Relaxed crystal structures

CaNi2GeSi (I4mm), relaxed in r2SCAN:
{"group": "I4mm", "cell": {"a": 4.001, "c": 9.817}, "sites": [["Ca", "2a", 0, 0, 0], ["Ni", "4b", 0, 0.5, 0.2452], ["Ge", "2a", 0, 0, 0.3719], ["Si", "2a", 0, 0, 0.6345]]}

Ca2Ni3Ge2Si2 (P-4m2), relaxed in r2SCAN:
{"group": "P-4m2", "cell": {"a": 4.084, "c": 9.225}, "sites": [["Ni", "1a", 0, 0, 0], ["Ni", "1b", 0.5, 0.5, 0], ["Ni", "1d", 0, 0, 0.5], ["Si", "2g", 0, 0.5, 0.1168], ["Ge", "2g", 0, 0.5, 0.3929], ["Ca", "2g", 0, 0.5, 0.7453]]}

Ca2Ni3Ge2Si2 (Cmcm), relaxed in r2SCAN:
{"group": "Cmcm", "cell": {"a": 4.06, "b": 36.351, "c": 4.015}, "sites": [["Ca", "4c", 0, 0.4484, 0.25], ["Ca", "4c", 0, 0.183, 0.25], ["Ni", "4c", 0, 0.6183, 0.25], ["Ni", "4c", 0, 0.8822, 0.25], ["Ni", "4c", 0, 0.2853, 0.25], ["Ge", "4c", 0, 0.0199, 0.25], ["Ge", "4c", 0, 0.7502, 0.25], ["Si", "4c", 0, 0.0893, 0.25], ["Si", "4c", 0, 0.3497, 0.25]]}

Ca2Ni3Ge2Si2 (Cmcm), no spin, relaxed in r2SCAN:
{"group": "Cmcm", "cell": {"a": 4.048, "b": 36.678, "c": 4.012}, "sites": [["Ca", "4c", 0, 0.449, 0.25], ["Ca", "4c", 0, 0.1826, 0.25], ["Ni", "4c", 0, 0.6172, 0.25], ["Ni", "4c", 0, 0.8833, 0.25], ["Ni", "4c", 0, 0.7502, 0.25], ["Ge", "4c", 0, 0.0195, 0.25], ["Ge", "4c", 0, 0.283, 0.25], ["Si", "4c", 0, 0.0879, 0.25], ["Si", "4c", 0, 0.3535, 0.25]]}
